Relaxed crystal structures

Ce2H4Se (R-3m), relaxed in r2SCAN:
{"group": "R-3m", "cell": {"a": 3.99, "c": 22.441}, "sites": [["Ce", "6c", 0, 0, 0.2427], ["H", "6c", 0, 0, 0.1361], ["H", "6c", 0, 0, 0.4332], ["Se", "3a", 0, 0, 0]]}

CeHSe (I41md), relaxed in r2SCAN:
{"group": "I4_1md", "cell": {"a": 4.054, "c": 14.009}, "sites": [["Ce", "4a", 0, 0, 0], ["Se", "4a", 0, 0, 0.4171], ["H", "4a", 0, 0, 0.8349]]}

Ce2MnSe4 (P21), relaxed in r2SCAN:
{"group": "P2_1", "cell": {"a": 7.074, "b": 7.487, "c": 7.265, "beta": 101.51}, "sites": [["Ce", "2a", 0.3096, 0.05, 0.9331], ["Ce", "2a", 0.6966, 0.9414, 0.5549], ["Mn", "2a", 0.0888, 0.6216, 0.8096], ["Se", "2a", 0.0801, 0.3676, 0.0442], ["Se", "2a", 0.9152, 0.6081, 0.4765], ["Se", "2a", 0.5747, 0.2598, 0.7588], ["Se", "2a", 0.4159, 0.7199, 0.7479]]}

CeVSe3 (Cmcm), relaxed in r2SCAN:
{"group": "Cmcm", "cell": {"a": 3.967, "b": 12.257, "c": 9.391}, "sites": [["Ce", "4c", 0, 0.7521, 0.25], ["V", "4a", 0, 0, 0], ["Se", "4c", 0, 0.073, 0.25], ["Se", "8f", 0, 0.3646, 0.0515]]}

SrCe2Se4 (I-42d), relaxed in r2SCAN:
{"group": "I-42d", "cell": {"a": 9.12, "c": 9.078}, "sites": [["Sr", "4a", 0, 0, 0], ["Ce", "8d", 0.627, 0.25, 0.125], ["Se", "16e", 0.3252, 0.074, 0.0586]]}

CeAgSe2 (I41md), relaxed in r2SCAN:
{"group": "I4_1md", "cell": {"a": 5.85, "c": 12.599}, "sites": [["Ce", "4a", 0, 0, 0], ["Ag", "4a", 0, 0, 0.4625], ["Se", "4a", 0, 0, 0.239], ["Se", "4a", 0, 0, 0.7646]]}

Ce2CoSe4 (P21), relaxed in r2SCAN:
{"group": "P2_1", "cell": {"a": 6.967, "b": 7.275, "c": 7.364, "beta": 90.91}, "sites": [["Ce", "2a", 0.319, 0.05, 1.0351], ["Ce", "2a", 0.7195, 0.9741, 0.5438], ["Co", "2a", 0.0946, 0.6818, 0.8436], ["Se", "2a", 0.0959, 0.4428, 0.0685], ["Se", "2a", 0.8957, 0.5879, 0.5981], ["Se", "2a", 0.496, 0.2627, 0.7442], ["Se", "2a", 0.4039, 0.7677, 0.7476]]}

Ce2MnSe4 (P21), relaxed in r2SCAN:
{"group": "P2_1", "cell": {"a": 7.068, "b": 7.375, "c": 7.451, "beta": 91.47}, "sites": [["Ce", "2a", 0.3249, 0.05, 0.0394], ["Ce", "2a", 0.72, 0.9668, 0.5456], ["Mn", "2a", 0.0972, 0.6799, 0.834], ["Se", "2a", 0.094, 0.4421, 0.0724], ["Se", "2a", 0.8932, 0.5795, 0.5862], ["Se", "2a", 0.496, 0.2587, 0.7453], ["Se", "2a", 0.4111, 0.7684, 0.7413]]}

CeCuSe2 (P21/c), relaxed in r2SCAN:
{"group": "P2_1/c", "cell": {"a": 6.807, "b": 7.519, "c": 7.197, "beta": 97.26}, "sites": [["Ce", "4e", 0.3078, 0.0497, 0.1975], ["Cu", "4e", 0.0693, 0.6575, 0.0469], ["Se", "4e", 0.0919, 0.3856, 0.279], ["Se", "4e", 0.5883, 0.2756, -0.0021]]}

CeMnSe3 (Pnma), relaxed in r2SCAN:
{"group": "Pnma", "cell": {"a": 7.527, "b": 9.588, "c": 6.548}, "sites": [["Ce", "4c", 0.1184, 0.25, 0.9478], ["Mn", "4b", 0, 0, 0.5], ["Se", "4c", 0.4745, 0.25, 0.1279], ["Se", "8d", 0.3253, 0.0553, 0.6761]]}

Ce2CoSe4 (Pc), relaxed in r2SCAN:
{"group": "Pc", "cell": {"a": 7.057, "b": 7.505, "c": 7.116, "beta": 101.24}, "sites": [["Ce", "2a", 0.308, 0.8136, 0.198], ["Ce", "2a", 0.7051, 0.713, 0.8197], ["Co", "2a", 0.1082, 0.3992, 0.0768], ["Se", "2a", 0.0892, 0.1426, 0.2719], ["Se", "2a", 0.9373, 0.3785, 0.7316], ["Se", "2a", 0.5791, 0.0175, 1.0191], ["Se", "2a", 0.4261, 0.4793, 0.0136]]}

Ce2MnSe4 (Pc), relaxed in r2SCAN:
{"group": "Pc", "cell": {"a": 7.144, "b": 7.534, "c": 7.22, "beta": 101.77}, "sites": [["Ce", "2a", 0.311, 0.8175, 0.198], ["Ce", "2a", 0.7048, 0.7138, 0.819], ["Mn", "2a", 0.1097, 0.3851, 0.0807], ["Se", "2a", 0.0822, 0.1281, 0.2894], ["Se", "2a", 0.9326, 0.3776, 0.7256], ["Se", "2a", 0.5782, 0.0164, 0.0188], ["Se", "2a", 0.4288, 0.4811, 0.0089]]}
